Relaxed structures from a DFT study of CF3COOH adsorbed on bare θ-TaN(0001), ending in Ta

They can include metastable forms and reference structures, such as a clean host or a free molecule. Learned potentials proposed many of the starting structures, and made any amorphous part.

A slab (C2F3HN36O2Ta48), relaxed in r2SCAN+rVV10 with the first 36 atoms held:
92
Lattice="10.1499 0 0 -5.0749 8.79 0 0 0 30" pbc="T T F"
Ta 0 0 5
Ta 5.075 0 5
Ta 2.537 1.465 5
Ta 7.612 1.465 5
Ta 0 2.93 5
Ta 5.075 2.93 5
Ta -2.537 4.395 5
Ta 2.537 4.395 5
Ta 0 5.86 5
Ta 5.075 5.86 5
Ta -2.537 7.325 5
Ta 2.537 7.325 5
N 3.383 0 6.44
N 8.458 0 6.44
N 0.846 1.465 6.44
N 5.921 1.465 6.44
N -1.692 2.93 6.44
N 3.383 2.93 6.44
N 0.846 4.395 6.44
N 5.921 4.395 6.44
N -1.692 5.86 6.44
N 3.383 5.86 6.44
N -4.229 7.325 6.44
N 0.846 7.325 6.44
Ta 0 0 7.88
Ta 5.075 0 7.88
Ta 2.537 1.465 7.88
Ta 7.612 1.465 7.88
Ta 0 2.93 7.88
Ta 5.075 2.93 7.88
Ta -2.537 4.395 7.88
Ta 2.537 4.395 7.88
Ta 0 5.86 7.88
Ta 5.075 5.86 7.88
Ta -2.537 7.325 7.88
Ta 2.537 7.325 7.88
N 3.381 0.004 9.326
N 0.848 1.465 9.324
N 5.918 1.464 9.324
N -1.691 2.929 9.322
N 3.382 2.927 9.326
N 0.846 4.395 9.325
N 5.922 4.394 9.322
N -1.69 5.86 9.323
N 3.383 5.857 9.32
N -4.228 7.324 9.322
N 0.842 7.323 9.323
N 3.381 8.788 9.32
Ta 5.069 0.003 10.771
Ta 2.535 1.469 10.786
Ta 7.61 1.461 10.762
Ta 0.001 2.927 10.767
Ta 5.072 2.932 10.771
Ta -2.53 4.396 10.766
Ta 2.539 4.395 10.766
Ta 0.001 5.861 10.775
Ta 5.079 5.858 10.763
Ta -2.537 7.328 10.769
Ta 2.532 7.321 10.762
Ta 5.073 8.787 10.763
N 3.373 0.006 12.199
N 0.832 1.456 12.181
N 5.917 1.468 12.179
N 3.386 2.936 12.195
N 8.454 2.921 12.174
N 0.844 4.393 12.2
N 5.933 4.395 12.178
N -1.687 5.868 12.192
N 3.398 5.868 12.171
N 0.831 7.325 12.185
N 5.92 7.318 12.173
N 3.373 8.784 12.171
Ta 7.603 1.455 13.638
Ta -0.043 2.881 13.63
Ta 5.12 2.922 13.648
Ta 7.595 4.392 13.635
Ta 5.092 5.876 13.639
Ta -2.536 7.321 13.642
Ta 2.544 7.342 13.626
Ta -0.005 8.769 13.649
Ta 5.049 8.783 13.632
Ta 2.512 1.437 13.731
Ta 2.569 4.427 13.656
Ta -0.007 5.867 13.67
O 0.861 4.175 15.04
C 2.127 3.758 15.684
O 2.174 2.35 15.821
H 1.495 2.003 16.429
F 1.932 5.697 17.02
C 2.208 4.396 17.052
F 3.424 4.221 17.573
F 1.32 3.808 17.898

A slab (C2F3HN36O2Ta48), relaxed in r2SCAN+rVV10 with the first 36 atoms held:
92
Lattice="10.1499 0 0 -5.0749 8.79 0 0 0 30" pbc="T T F"
Ta 0 0 5
Ta 5.075 0 5
Ta 2.537 1.465 5
Ta 7.612 1.465 5
Ta 0 2.93 5
Ta 5.075 2.93 5
Ta -2.537 4.395 5
Ta 2.537 4.395 5
Ta 0 5.86 5
Ta 5.075 5.86 5
Ta -2.537 7.325 5
Ta 2.537 7.325 5
N 3.383 0 6.44
N 8.458 0 6.44
N 0.846 1.465 6.44
N 5.921 1.465 6.44
N -1.692 2.93 6.44
N 3.383 2.93 6.44
N 0.846 4.395 6.44
N 5.921 4.395 6.44
N -1.692 5.86 6.44
N 3.383 5.86 6.44
N -4.229 7.325 6.44
N 0.846 7.325 6.44
Ta 0 0 7.88
Ta 5.075 0 7.88
Ta 2.537 1.465 7.88
Ta 7.612 1.465 7.88
Ta 0 2.93 7.88
Ta 5.075 2.93 7.88
Ta -2.537 4.395 7.88
Ta 2.537 4.395 7.88
Ta 0 5.86 7.88
Ta 5.075 5.86 7.88
Ta -2.537 7.325 7.88
Ta 2.537 7.325 7.88
N 0.845 1.467 9.32
N 5.919 1.463 9.322
N 3.383 2.932 9.323
N 8.456 2.929 9.32
N 0.846 4.398 9.323
N 5.919 4.396 9.326
N -1.692 5.858 9.326
N 3.388 5.859 9.326
N 0.845 7.321 9.323
N 5.92 7.321 9.324
N -1.693 8.789 9.321
N 3.382 8.788 9.322
Ta -0.001 0.002 10.763
Ta 2.535 1.468 10.762
Ta 7.608 1.46 10.764
Ta -0.001 2.936 10.763
Ta 5.077 2.93 10.771
Ta 2.542 4.399 10.771
Ta 7.611 4.392 10.767
Ta -0.001 5.858 10.775
Ta 5.08 5.859 10.785
Ta -2.54 7.325 10.767
Ta 2.539 7.322 10.768
Ta -0.004 8.782 10.766
N 3.377 0.007 12.174
N 8.453 0.001 12.173
N 0.844 1.475 12.172
N 5.916 1.453 12.178
N 3.387 2.928 12.179
N 8.458 2.91 12.172
N 0.854 4.403 12.186
N 5.923 4.388 12.194
N -1.693 5.86 12.2
N 3.392 5.862 12.197
N -4.23 7.338 12.182
N 0.849 7.315 12.192
Ta 0.003 0.021 13.632
Ta 5.082 0.012 13.635
Ta 7.619 1.437 13.639
Ta 2.534 1.473 13.637
Ta 0.007 2.907 13.628
Ta 5.047 2.896 13.648
Ta 2.522 4.401 13.649
Ta 2.528 7.316 13.642
Ta -2.554 7.385 13.631
Ta 7.626 4.353 13.656
Ta 0.013 5.856 13.671
Ta 5.058 5.899 13.729
O -1.915 5.941 15.046
C -2.905 5.048 15.685
O 5.997 5.699 15.825
H 6.034 6.462 16.431
F -1.126 4.247 17.015
C -2.394 4.648 17.049
F 7.002 3.67 17.557
F -2.469 5.7 17.908

A slab (C2F3HN36O2Ta48), relaxed in r2SCAN+rVV10 with the first 36 atoms held:
92
Lattice="10.1499 0 0 -5.0749 8.79 0 0 0 30" pbc="T T F"
Ta 0 0 5
Ta 5.075 0 5
Ta 2.537 1.465 5
Ta 7.612 1.465 5
Ta 0 2.93 5
Ta 5.075 2.93 5
Ta -2.537 4.395 5
Ta 2.537 4.395 5
Ta 0 5.86 5
Ta 5.075 5.86 5
Ta -2.537 7.325 5
Ta 2.537 7.325 5
N 3.383 0 6.44
N 8.458 0 6.44
N 0.846 1.465 6.44
N 5.921 1.465 6.44
N -1.692 2.93 6.44
N 3.383 2.93 6.44
N 0.846 4.395 6.44
N 5.921 4.395 6.44
N -1.692 5.86 6.44
N 3.383 5.86 6.44
N -4.229 7.325 6.44
N 0.846 7.325 6.44
Ta 0 0 7.88
Ta 5.075 0 7.88
Ta 2.537 1.465 7.88
Ta 7.612 1.465 7.88
Ta 0 2.93 7.88
Ta 5.075 2.93 7.88
Ta -2.537 4.395 7.88
Ta 2.537 4.395 7.88
Ta 0 5.86 7.88
Ta 5.075 5.86 7.88
Ta -2.537 7.325 7.88
Ta 2.537 7.325 7.88
N 3.38 -0.001 9.324
N 0.847 1.465 9.322
N 5.918 1.464 9.321
N 3.382 2.927 9.325
N 8.455 2.932 9.319
N 0.845 4.397 9.322
N 5.919 4.395 9.325
N -1.694 5.861 9.325
N 3.388 5.858 9.322
N 0.847 7.322 9.32
N 5.921 7.323 9.328
N 3.384 8.788 9.321
Ta -0.002 0.001 10.768
Ta 2.536 1.464 10.774
Ta 7.612 1.467 10.759
Ta -0.003 2.934 10.763
Ta 5.073 2.929 10.77
Ta 2.539 4.393 10.766
Ta 7.606 4.395 10.769
Ta 0.003 5.86 10.767
Ta 5.082 5.861 10.782
Ta -2.543 7.329 10.776
Ta 2.545 7.32 10.763
Ta -0.004 8.785 10.764
N 3.381 0.014 12.186
N 0.844 1.479 12.174
N 5.925 1.46 12.167
N 3.375 2.92 12.192
N 8.447 2.933 12.173
N 0.85 4.402 12.173
N 5.912 4.394 12.194
N 3.397 5.848 12.193
N -1.692 5.852 12.189
N -4.23 7.331 12.22
N 0.861 7.316 12.17
N 3.364 8.785 12.162
Ta 5.168 0.016 13.614
Ta -0.03 0.051 13.64
Ta 7.621 1.475 13.634
Ta 0.007 2.909 13.626
Ta 5.074 2.912 13.647
Ta 2.524 4.371 13.634
Ta 2.531 7.323 13.631
Ta 2.528 1.472 13.682
Ta -2.527 4.396 13.66
Ta 5.023 5.799 13.702
Ta 0.01 5.862 13.665
Ta -2.511 7.314 13.652
O -1.663 5.811 14.846
C -3.987 7.892 15.217
O -2.722 8.699 15.482
F 5.139 5.981 16.048
H -2.156 8.364 16.206
C 5.809 7.157 16.45
F -3.289 6.755 17.188
F 4.967 7.76 17.289

A slab (C2F3HN36O2Ta48), relaxed in rev-vdW-DF2 with the first 36 atoms held:
92
Lattice="10.1844 0 0 -5.0922 8.8199 0 0 0 30.102" pbc="T T F"
Ta 0 0 5.017
Ta 5.092 0 5.017
Ta 2.546 1.47 5.017
Ta 7.638 1.47 5.017
Ta 0 2.94 5.017
Ta 5.092 2.94 5.017
Ta -2.546 4.41 5.017
Ta 2.546 4.41 5.017
Ta 0 5.88 5.017
Ta 5.092 5.88 5.017
Ta -2.546 7.35 5.017
Ta 2.546 7.35 5.017
N 3.394 0 6.462
N 8.487 0 6.462
N 0.849 1.47 6.462
N 5.941 1.47 6.462
N -1.698 2.94 6.462
N 3.395 2.94 6.462
N 0.849 4.41 6.462
N 5.941 4.41 6.462
N -1.698 5.88 6.462
N 3.394 5.88 6.462
N -4.243 7.35 6.462
N 0.849 7.35 6.462
Ta 0 0 7.907
Ta 5.092 0 7.907
Ta 2.546 1.47 7.907
Ta 7.638 1.47 7.907
Ta 0 2.94 7.907
Ta 5.092 2.94 7.907
Ta -2.546 4.41 7.907
Ta 2.546 4.41 7.907
Ta 0 5.88 7.907
Ta 5.092 5.88 7.907
Ta -2.546 7.35 7.907
Ta 2.546 7.35 7.907
N 3.393 0.004 9.358
N 0.851 1.47 9.356
N 5.938 1.469 9.356
N -1.697 2.939 9.354
N 3.394 2.937 9.358
N 0.849 4.41 9.357
N 5.943 4.409 9.354
N -1.695 5.881 9.355
N 3.395 5.878 9.352
N -4.242 7.349 9.355
N 0.845 7.348 9.355
N 3.393 8.818 9.352
Ta 5.087 0.002 10.808
Ta 2.544 1.474 10.82
Ta 7.636 1.466 10.799
Ta 0.001 2.937 10.802
Ta 5.091 2.942 10.807
Ta -2.538 4.412 10.803
Ta 2.548 4.41 10.8
Ta 0.001 5.88 10.811
Ta 5.097 5.878 10.8
Ta 2.541 7.346 10.799
Ta -2.545 7.353 10.806
Ta 5.091 8.817 10.8
N 3.385 0.009 12.24
N 0.837 1.463 12.223
N 5.937 1.472 12.219
N 3.398 2.944 12.237
N 8.483 2.932 12.216
N 0.851 4.407 12.24
N 5.952 4.41 12.219
N -1.691 5.887 12.235
N 3.41 5.885 12.213
N 0.835 7.348 12.228
N 5.942 7.344 12.215
N 3.386 8.813 12.214
Ta 7.63 1.462 13.682
Ta -0.043 2.89 13.669
Ta 5.13 2.929 13.688
Ta 2.579 4.436 13.698
Ta 7.619 4.408 13.679
Ta -0.004 5.884 13.713
Ta 5.108 5.893 13.682
Ta -2.544 7.346 13.687
Ta 2.555 7.366 13.67
Ta -0.002 8.802 13.692
Ta 5.071 8.814 13.676
Ta 2.532 1.446 13.767
O 0.841 4.208 15.089
C 2.114 3.782 15.74
O 2.157 2.369 15.872
H 1.464 2.014 16.478
C 2.206 4.424 17.112
F 1.937 5.739 17.079
F 3.436 4.242 17.63
F 1.313 3.842 17.977

A slab (C2F3HN36O2Ta48), relaxed in vdW-DF2 with the first 36 atoms held:
92
Lattice="10.427 0 0 -5.2135 9.03 0 0 0 30.819" pbc="T T F"
Ta 0 0 5.137
Ta 5.214 0 5.137
Ta 2.606 1.505 5.137
Ta 7.82 1.505 5.137
Ta 0 3.01 5.137
Ta 5.214 3.01 5.137
Ta -2.606 4.515 5.137
Ta 2.606 4.515 5.137
Ta 0 6.02 5.137
Ta 5.213 6.02 5.137
Ta -2.606 7.525 5.137
Ta 2.606 7.525 5.137
N 3.475 0 6.616
N 8.689 0 6.616
N 0.869 1.505 6.616
N 6.083 1.505 6.616
N -1.738 3.01 6.616
N 3.475 3.01 6.616
N 0.869 4.515 6.616
N 6.083 4.515 6.616
N -1.738 6.02 6.616
N 3.475 6.02 6.616
N -4.345 7.525 6.616
N 0.869 7.525 6.616
Ta 0 0 8.095
Ta 5.214 0 8.095
Ta 2.606 1.505 8.095
Ta 7.82 1.505 8.095
Ta 0 3.01 8.095
Ta 5.214 3.01 8.095
Ta -2.606 4.515 8.095
Ta 2.606 4.515 8.095
Ta 0 6.02 8.095
Ta 5.213 6.02 8.095
Ta -2.606 7.525 8.095
Ta 2.606 7.525 8.095
N 3.473 0.004 9.581
N 0.871 1.505 9.578
N 6.08 1.503 9.578
N -1.737 3.009 9.575
N 3.474 3.007 9.581
N 0.869 4.515 9.579
N 6.084 4.514 9.576
N -1.736 6.02 9.578
N 3.475 6.017 9.574
N -4.343 7.524 9.577
N 0.865 7.523 9.578
N 3.473 9.027 9.574
Ta 5.207 0.003 11.066
Ta 2.603 1.512 11.083
Ta 7.818 1.5 11.056
Ta 0.002 3.008 11.061
Ta 5.212 3.013 11.064
Ta -2.597 4.516 11.06
Ta 2.608 4.515 11.062
Ta 0.002 6.02 11.07
Ta 5.218 6.018 11.057
Ta -2.607 7.529 11.064
Ta 2.6 7.519 11.057
Ta 5.211 9.026 11.058
N 3.462 0.012 12.526
N 0.85 1.497 12.507
N 6.079 1.508 12.5
N 3.481 3.023 12.521
N 8.689 2.998 12.497
N 0.874 4.514 12.53
N 6.098 4.515 12.498
N -1.732 6.03 12.517
N 3.488 6.019 12.498
N 0.851 7.524 12.511
N 6.081 7.517 12.497
N 3.465 9.02 12.496
Ta 7.808 1.493 14.013
Ta -0.059 2.95 14.003
Ta 5.262 2.997 14.015
Ta 7.792 4.513 14.008
Ta -0.015 6.032 14.047
Ta 5.232 6.035 14.012
Ta -2.604 7.519 14.018
Ta 2.618 7.543 14.001
Ta 0 9.005 14.025
Ta 5.187 9.024 14.007
Ta 2.594 1.464 14.108
Ta 2.653 4.545 14.051
O 0.828 4.284 15.451
C 2.136 3.904 16.131
O 2.219 2.466 16.271
H 1.544 2.108 16.889
C 2.168 4.544 17.509
F 1.874 5.873 17.473
F 3.4 4.39 18.08
F 1.249 3.944 18.368

A slab (C2F3HN36O2Ta48), relaxed in rev-vdW-DF2 with the first 36 atoms held:
92
Lattice="10.1844 0 0 -5.0922 8.8199 0 0 0 30.102" pbc="T T F"
Ta 0 0 5.017
Ta 5.092 0 5.017
Ta 2.546 1.47 5.017
Ta 7.638 1.47 5.017
Ta 0 2.94 5.017
Ta 5.092 2.94 5.017
Ta -2.546 4.41 5.017
Ta 2.546 4.41 5.017
Ta 0 5.88 5.017
Ta 5.092 5.88 5.017
Ta -2.546 7.35 5.017
Ta 2.546 7.35 5.017
N 3.394 0 6.462
N 8.487 0 6.462
N 0.849 1.47 6.462
N 5.941 1.47 6.462
N -1.698 2.94 6.462
N 3.395 2.94 6.462
N 0.849 4.41 6.462
N 5.941 4.41 6.462
N -1.698 5.88 6.462
N 3.394 5.88 6.462
N -4.243 7.35 6.462
N 0.849 7.35 6.462
Ta 0 0 7.907
Ta 5.092 0 7.907
Ta 2.546 1.47 7.907
Ta 7.638 1.47 7.907
Ta 0 2.94 7.907
Ta 5.092 2.94 7.907
Ta -2.546 4.41 7.907
Ta 2.546 4.41 7.907
Ta 0 5.88 7.907
Ta 5.092 5.88 7.907
Ta -2.546 7.35 7.907
Ta 2.546 7.35 7.907
N 3.392 0 9.356
N 0.849 1.47 9.354
N 5.939 1.47 9.354
N -1.7 2.943 9.351
N 3.394 2.937 9.357
N 0.848 4.412 9.354
N 5.939 4.41 9.357
N -1.7 5.882 9.356
N 3.399 5.878 9.354
N -4.243 7.348 9.359
N 0.85 7.348 9.352
N 3.396 8.819 9.353
Ta -0.002 0.002 10.804
Ta 2.544 1.469 10.811
Ta 7.638 1.473 10.796
Ta -0.002 2.945 10.8
Ta 5.09 2.939 10.807
Ta 2.548 4.408 10.803
Ta 7.632 4.41 10.804
Ta 0.003 5.881 10.802
Ta 5.099 5.881 10.817
Ta 2.553 7.345 10.8
Ta -2.552 7.355 10.812
Ta -0.003 8.815 10.8
N 3.396 0.013 12.227
N 0.848 1.482 12.217
N 5.946 1.466 12.208
N 3.385 2.929 12.234
N 8.477 2.945 12.215
N 0.853 4.417 12.215
N 5.934 4.411 12.236
N -1.699 5.875 12.23
N 3.408 5.868 12.234
N 0.863 7.34 12.21
N 3.375 8.816 12.203
N -4.244 7.356 12.263
Ta 5.177 0.018 13.657
Ta 10.153 0.05 13.682
Ta 2.546 1.473 13.727
Ta 7.648 1.48 13.678
Ta 0.008 2.919 13.671
Ta 5.095 2.921 13.691
Ta -2.534 4.411 13.698
Ta 2.532 4.387 13.678
Ta 5.039 5.822 13.739
Ta 0.011 5.882 13.703
Ta -2.52 7.341 13.698
Ta 2.537 7.348 13.674
O -1.667 5.832 14.899
C -4.017 7.911 15.272
O -2.758 8.737 15.542
F 5.129 5.995 16.118
H -2.179 8.405 16.273
C 5.799 7.19 16.512
F -3.334 6.795 17.278
F 4.939 7.811 17.341

A slab (C2F3HN36O2Ta48), relaxed in vdW-DF2 with the first 36 atoms held:
92
Lattice="10.427 0 0 -5.2135 9.03 0 0 0 30.819" pbc="T T F"
Ta 0 0 5.137
Ta 5.214 0 5.137
Ta 2.606 1.505 5.137
Ta 7.82 1.505 5.137
Ta 0 3.01 5.137
Ta 5.214 3.01 5.137
Ta -2.606 4.515 5.137
Ta 2.606 4.515 5.137
Ta 0 6.02 5.137
Ta 5.213 6.02 5.137
Ta -2.606 7.525 5.137
Ta 2.606 7.525 5.137
N 3.475 0 6.616
N 8.689 0 6.616
N 0.869 1.505 6.616
N 6.083 1.505 6.616
N -1.738 3.01 6.616
N 3.475 3.01 6.616
N 0.869 4.515 6.616
N 6.083 4.515 6.616
N -1.738 6.02 6.616
N 3.475 6.02 6.616
N -4.345 7.525 6.616
N 0.869 7.525 6.616
Ta 0 0 8.095
Ta 5.214 0 8.095
Ta 2.606 1.505 8.095
Ta 7.82 1.505 8.095
Ta 0 3.01 8.095
Ta 5.214 3.01 8.095
Ta -2.606 4.515 8.095
Ta 2.606 4.515 8.095
Ta 0 6.02 8.095
Ta 5.213 6.02 8.095
Ta -2.606 7.525 8.095
Ta 2.606 7.525 8.095
N 8.692 0 9.577
N 0.868 1.505 9.576
N 6.08 1.501 9.577
N 3.474 3.007 9.575
N 8.687 3.011 9.573
N 0.868 4.518 9.575
N 6.08 4.513 9.576
N -1.738 6.021 9.576
N 3.479 6.019 9.577
N -4.345 7.525 9.582
N 0.87 7.526 9.575
N -1.739 9.028 9.58
Ta 0.002 0.007 11.071
Ta 2.604 1.506 11.064
Ta 7.821 1.502 11.058
Ta -0.003 3.019 11.058
Ta 5.21 3.001 11.061
Ta 2.607 4.518 11.058
Ta 7.816 4.511 11.059
Ta 0.003 6.025 11.06
Ta 5.217 6.013 11.072
Ta -2.61 7.527 11.067
Ta 2.614 7.526 11.062
Ta -0.001 9.025 11.068
N 8.682 0.002 12.491
N 0.875 1.533 12.498
N 6.088 1.494 12.504
N 3.467 3.01 12.504
N 8.68 3.013 12.5
N 0.87 4.528 12.497
N 6.089 4.49 12.496
N -1.739 6.008 12.504
N 3.469 6.016 12.494
N 0.885 7.525 12.516
N 6.077 7.522 12.543
N -1.746 9.026 12.544
Ta 5.275 0.017 14.02
Ta 7.817 1.521 14.019
Ta 2.59 1.551 14.011
Ta 0.023 2.979 14
Ta 5.23 3.039 14.008
Ta -2.592 4.503 14.029
Ta 2.609 4.498 14.017
Ta 0.011 5.999 14.029
Ta 5.174 5.995 14.048
Ta -2.633 7.486 14.007
Ta 2.58 7.528 14.009
Ta 10.392 0.021 14.054
O -1.685 5.98 15.215
O 3.512 0.021 15.347
C 5.912 7.543 15.394
H -1.891 8.934 16.301
C 5.992 7.486 16.861
F 6.21 6.222 17.392
F -3.346 8.267 17.405
F 4.875 7.977 17.512
